Relaxed structures from a DFT study of PhMe adsorbed on Mo(110)

They can include metastable forms and reference structures, such as a clean host or a free molecule. Learned potentials proposed many of the starting structures, and made any amorphous part.

A slab (C7H8Mo64), relaxed in rev-vdW-DF2 with the first 32 atoms held:
79
Lattice="10.9074 0 0 -3.6358 10.2836 0 0 0 25" pbc="T T F"
Mo 0 0 6
Mo 2.727 0 6
Mo 5.454 0 6
Mo 8.181 0 6
Mo -0.909 2.571 6
Mo 1.818 2.571 6
Mo 4.545 2.571 6
Mo 7.272 2.571 6
Mo -1.818 5.142 6
Mo 0.909 5.142 6
Mo 3.636 5.142 6
Mo 6.363 5.142 6
Mo -2.727 7.713 6
Mo 0 7.713 6
Mo 2.727 7.713 6
Mo 5.454 7.713 6
Mo 0.909 1.285 8.226
Mo 3.636 1.285 8.226
Mo 6.363 1.285 8.226
Mo 9.089 1.285 8.226
Mo 0 3.856 8.226
Mo 2.727 3.856 8.226
Mo 5.454 3.856 8.226
Mo 8.181 3.856 8.226
Mo -0.909 6.427 8.226
Mo 1.818 6.427 8.226
Mo 4.545 6.427 8.226
Mo 7.272 6.427 8.226
Mo -1.818 8.998 8.226
Mo 0.909 8.998 8.226
Mo 3.636 8.998 8.226
Mo 6.363 8.998 8.226
Mo 5.463 0.009 10.45
Mo 0.004 7.705 10.448
Mo -0.903 2.571 10.473
Mo 1.819 2.569 10.453
Mo 4.545 2.571 10.459
Mo 7.274 2.57 10.474
Mo 0.895 5.142 10.456
Mo 6.363 5.141 10.459
Mo 9.085 5.13 10.451
Mo 3.619 5.154 10.47
Mo -2.716 7.703 10.472
Mo 2.723 7.728 10.458
Mo 5.456 7.713 10.454
Mo -3.636 10.282 10.452
Mo -0.895 10.275 10.471
Mo 4.548 10.278 10.471
Mo 0.914 1.274 12.606
Mo 3.632 1.308 12.597
Mo 6.365 1.296 12.588
Mo 9.1 1.278 12.607
Mo 0.013 3.839 12.597
Mo 2.746 3.831 12.591
Mo 5.464 3.852 12.612
Mo 8.171 3.858 12.597
Mo 4.581 6.416 12.591
Mo 7.256 6.423 12.594
Mo -1.875 9.046 12.614
Mo 3.659 8.989 12.603
Mo 6.373 8.995 12.608
Mo -0.878 6.42 12.677
Mo 1.853 6.403 12.734
Mo 0.916 8.985 12.678
C -0.642 8.245 14.588
C 1.801 8.032 14.815
C 0.357 5.998 14.884
C 1.686 6.58 14.916
C -0.813 6.817 14.865
H -1.529 8.87 14.855
C 0.647 8.897 14.864
H 0.259 4.963 15.233
H 2.754 8.462 15.154
H -1.736 6.459 15.324
H 3.539 0.593 15.354
H 2.488 6.026 15.408
H 5.296 0.383 15.591
C 0.684 10.165 15.68
H 0.505 9.944 16.75

A slab (C7H8Mo64), relaxed in rev-vdW-DF2 with the first 32 atoms held:
79
Lattice="10.9074 0 0 -3.6358 10.2836 0 0 0 25" pbc="T T F"
Mo 0 0 6
Mo 2.727 0 6
Mo 5.454 0 6
Mo 8.181 0 6
Mo -0.909 2.571 6
Mo 1.818 2.571 6
Mo 4.545 2.571 6
Mo 7.272 2.571 6
Mo -1.818 5.142 6
Mo 0.909 5.142 6
Mo 3.636 5.142 6
Mo 6.363 5.142 6
Mo -2.727 7.713 6
Mo 0 7.713 6
Mo 2.727 7.713 6
Mo 5.454 7.713 6
Mo 0.909 1.285 8.226
Mo 3.636 1.285 8.226
Mo 6.363 1.285 8.226
Mo 9.089 1.285 8.226
Mo 0 3.856 8.226
Mo 2.727 3.856 8.226
Mo 5.454 3.856 8.226
Mo 8.181 3.856 8.226
Mo -0.909 6.427 8.226
Mo 1.818 6.427 8.226
Mo 4.545 6.427 8.226
Mo 7.272 6.427 8.226
Mo -1.818 8.998 8.226
Mo 0.909 8.998 8.226
Mo 3.636 8.998 8.226
Mo 6.363 8.998 8.226
Mo 5.454 0.013 10.454
Mo 8.18 0 10.455
Mo -0.908 2.571 10.458
Mo 1.82 2.571 10.455
Mo 4.541 2.57 10.475
Mo 7.273 2.572 10.473
Mo 3.634 5.141 10.451
Mo 6.357 5.143 10.475
Mo 9.081 5.134 10.451
Mo 0.895 5.15 10.469
Mo -0.008 7.717 10.45
Mo 2.714 7.721 10.468
Mo 5.451 7.713 10.452
Mo 8.183 7.696 10.453
Mo -3.619 10.272 10.469
Mo -0.892 10.282 10.465
Mo 0.88 1.311 12.589
Mo 3.615 1.296 12.629
Mo 6.387 1.29 12.587
Mo 9.086 1.29 12.613
Mo 0.002 3.838 12.593
Mo 8.185 3.849 12.596
Mo 2.717 3.879 12.597
Mo 5.449 3.862 12.605
Mo 1.881 6.388 12.615
Mo 4.532 6.434 12.606
Mo 7.247 6.426 12.597
Mo 3.655 9.006 12.594
Mo 6.333 9.008 12.589
Mo -0.925 6.459 12.678
Mo -1.854 9.011 12.724
Mo 0.907 9.001 12.672
C 0.711 7.236 14.594
H 3.083 1.417 14.792
H 1.587 6.59 14.848
C -0.592 6.631 14.861
C -1.728 7.502 14.858
C 0.906 8.654 14.888
C -1.575 8.951 14.921
C -0.229 9.514 14.943
H 8.22 7.097 15.2
H -0.655 5.649 15.332
H 1.855 8.992 15.309
C 3.582 0.637 15.441
H -2.368 9.521 15.413
H 4.638 0.907 15.563
H 3.061 0.779 16.405

A slab (C7H8Mo64), relaxed in rev-vdW-DF2 with the first 32 atoms held:
79
Lattice="10.9074 0 0 -3.6358 10.2836 0 0 0 25" pbc="T T F"
Mo 0 0 6
Mo 2.727 0 6
Mo 5.454 0 6
Mo 8.181 0 6
Mo -0.909 2.571 6
Mo 1.818 2.571 6
Mo 4.545 2.571 6
Mo 7.272 2.571 6
Mo -1.818 5.142 6
Mo 0.909 5.142 6
Mo 3.636 5.142 6
Mo 6.363 5.142 6
Mo -2.727 7.713 6
Mo 0 7.713 6
Mo 2.727 7.713 6
Mo 5.454 7.713 6
Mo 0.909 1.285 8.226
Mo 3.636 1.285 8.226
Mo 6.363 1.285 8.226
Mo 9.089 1.285 8.226
Mo 0 3.856 8.226
Mo 2.727 3.856 8.226
Mo 5.454 3.856 8.226
Mo 8.181 3.856 8.226
Mo -0.909 6.427 8.226
Mo 1.818 6.427 8.226
Mo 4.545 6.427 8.226
Mo 7.272 6.427 8.226
Mo -1.818 8.998 8.226
Mo 0.909 8.998 8.226
Mo 3.636 8.998 8.226
Mo 6.363 8.998 8.226
Mo 0.914 5.135 10.448
Mo 2.736 7.721 10.45
Mo 0.006 -0.001 10.473
Mo 5.453 0 10.459
Mo 1.804 2.57 10.456
Mo 4.528 2.582 10.47
Mo 7.272 2.569 10.459
Mo 9.994 2.558 10.45
Mo -1.807 5.132 10.471
Mo 6.365 5.141 10.454
Mo 3.631 5.157 10.457
Mo -2.727 7.711 10.452
Mo 0.014 7.703 10.472
Mo 5.457 7.707 10.472
Mo -0.908 10.281 10.454
Mo 4.546 10.282 10.474
Mo 0.922 1.267 12.598
Mo 3.654 1.258 12.591
Mo 6.372 1.279 12.612
Mo 9.078 1.285 12.596
Mo 5.489 3.844 12.59
Mo 8.164 3.85 12.594
Mo 4.567 6.419 12.601
Mo 7.282 6.423 12.608
Mo -0.967 6.473 12.614
Mo -1.813 8.985 12.606
Mo 0.905 9.017 12.598
Mo 3.636 9.007 12.59
Mo 6.373 8.989 12.607
Mo 0.028 3.845 12.673
Mo 2.763 3.831 12.733
Mo 1.823 6.409 12.682
C 0.261 5.658 14.587
C 2.702 5.44 14.821
C 1.255 3.408 14.875
C 2.586 3.989 14.915
C 0.087 4.231 14.861
H -0.626 6.283 14.855
C 1.55 6.308 14.867
H 1.155 2.373 15.222
H 3.655 5.867 15.163
H -0.837 3.873 15.321
H 3.386 3.431 15.405
H 0.81 8.287 15.367
H 2.566 8.073 15.604
C 1.589 7.572 15.69
H 1.41 7.346 16.758

A slab (C7H8Mo64), relaxed in rev-vdW-DF2 with the first 32 atoms held:
79
Lattice="10.9074 0 0 -3.6358 10.2836 0 0 0 25" pbc="T T F"
Mo 0 0 6
Mo 2.727 0 6
Mo 5.454 0 6
Mo 8.181 0 6
Mo -0.909 2.571 6
Mo 1.818 2.571 6
Mo 4.545 2.571 6
Mo 7.272 2.571 6
Mo -1.818 5.142 6
Mo 0.909 5.142 6
Mo 3.636 5.142 6
Mo 6.363 5.142 6
Mo -2.727 7.713 6
Mo 0 7.713 6
Mo 2.727 7.713 6
Mo 5.454 7.713 6
Mo 0.909 1.285 8.226
Mo 3.636 1.285 8.226
Mo 6.363 1.285 8.226
Mo 9.089 1.285 8.226
Mo 0 3.856 8.226
Mo 2.727 3.856 8.226
Mo 5.454 3.856 8.226
Mo 8.181 3.856 8.226
Mo -0.909 6.427 8.226
Mo 1.818 6.427 8.226
Mo 4.545 6.427 8.226
Mo 7.272 6.427 8.226
Mo -1.818 8.998 8.226
Mo 0.909 8.998 8.226
Mo 3.636 8.998 8.226
Mo 6.363 8.998 8.226
Mo 1.812 2.576 10.448
Mo 3.64 5.155 10.449
Mo 7.261 10.276 10.45
Mo 2.715 0.008 10.471
Mo 5.452 0.002 10.454
Mo 8.177 0.005 10.473
Mo 4.534 2.58 10.47
Mo 7.269 2.572 10.455
Mo 10.002 2.556 10.454
Mo -1.799 5.129 10.472
Mo 0.925 5.144 10.454
Mo 6.363 5.143 10.458
Mo -2.727 7.713 10.458
Mo -0.001 7.716 10.455
Mo 2.722 7.715 10.473
Mo 5.453 7.714 10.472
Mo 3.697 1.245 12.619
Mo 6.35 1.292 12.61
Mo 9.069 1.295 12.598
Mo 5.473 3.864 12.592
Mo 8.149 3.869 12.593
Mo 1.803 6.446 12.599
Mo 4.557 6.429 12.594
Mo 7.261 6.437 12.611
Mo -0.931 6.456 12.592
Mo -1.817 8.981 12.594
Mo 0.899 9.01 12.61
Mo 3.627 9.006 12.604
Mo 6.367 8.989 12.595
Mo 0.897 1.31 12.673
Mo -0.031 3.88 12.742
Mo 2.705 3.862 12.669
C 2.501 2.106 14.618
C 0.043 2.323 14.818
C 1.477 4.352 14.81
C 1.206 1.482 14.857
H 3.387 1.481 14.88
C 2.658 3.535 14.856
C 0.125 3.786 14.914
H 10.005 1.883 15.165
H 1.577 5.392 15.151
H 1.152 0.498 15.327
H 3.569 3.918 15.317
H 9.005 4.134 15.606
H -0.877 5.585 15.601
C -0.879 4.5 15.793
H -0.645 4.337 16.862

A slab (C7H8Mo64), relaxed in rev-vdW-DF2 with the first 32 atoms held:
79
Lattice="10.9074 0 0 -3.6358 10.2836 0 0 0 25" pbc="T T F"
Mo 0 0 6
Mo 2.727 0 6
Mo 5.454 0 6
Mo 8.181 0 6
Mo -0.909 2.571 6
Mo 1.818 2.571 6
Mo 4.545 2.571 6
Mo 7.272 2.571 6
Mo -1.818 5.142 6
Mo 0.909 5.142 6
Mo 3.636 5.142 6
Mo 6.363 5.142 6
Mo -2.727 7.713 6
Mo 0 7.713 6
Mo 2.727 7.713 6
Mo 5.454 7.713 6
Mo 0.909 1.285 8.226
Mo 3.636 1.285 8.226
Mo 6.363 1.285 8.226
Mo 9.089 1.285 8.226
Mo 0 3.856 8.226
Mo 2.727 3.856 8.226
Mo 5.454 3.856 8.226
Mo 8.181 3.856 8.226
Mo -0.909 6.427 8.226
Mo 1.818 6.427 8.226
Mo 4.545 6.427 8.226
Mo 7.272 6.427 8.226
Mo -1.818 8.998 8.226
Mo 0.909 8.998 8.226
Mo 3.636 8.998 8.226
Mo 6.363 8.998 8.226
Mo 1.826 10.279 10.45
Mo 0.003 -0.001 10.452
Mo 8.179 0.017 10.453
Mo -0.903 2.57 10.475
Mo 1.82 2.571 10.452
Mo 4.559 2.562 10.469
Mo 7.281 2.579 10.451
Mo 0.913 5.142 10.474
Mo 3.634 5.142 10.456
Mo 6.362 5.141 10.458
Mo 9.089 5.141 10.473
Mo -2.727 7.712 10.455
Mo 0 7.7 10.454
Mo 2.71 7.714 10.465
Mo 5.437 7.724 10.469
Mo -0.895 10.276 10.468
Mo 0.922 1.278 12.606
Mo 3.574 1.324 12.616
Mo 9.115 1.286 12.597
Mo 0.005 3.85 12.605
Mo 2.737 3.833 12.597
Mo 5.452 3.873 12.593
Mo 8.176 3.863 12.596
Mo -0.933 6.423 12.587
Mo 1.838 6.416 12.629
Mo 4.575 6.401 12.589
Mo 7.275 6.422 12.613
Mo -1.837 8.991 12.594
Mo 6.393 8.989 12.589
Mo 6.381 1.253 12.677
Mo 0.911 8.996 12.672
Mo 3.672 8.984 12.724
C 4.742 0.473 14.594
H 3.868 1.12 14.849
H 2.368 6.29 14.79
C 7.181 0.202 14.857
C 6.047 1.075 14.86
C 2.042 8.477 14.942
C 3.389 9.037 14.921
C 0.909 9.339 14.889
H 8.141 0.605 15.2
H 6.112 2.056 15.334
H -0.042 9.003 15.307
C 1.865 7.07 15.438
H 4.181 8.465 15.412
H 0.808 6.8 15.556
H 2.383 6.928 16.403
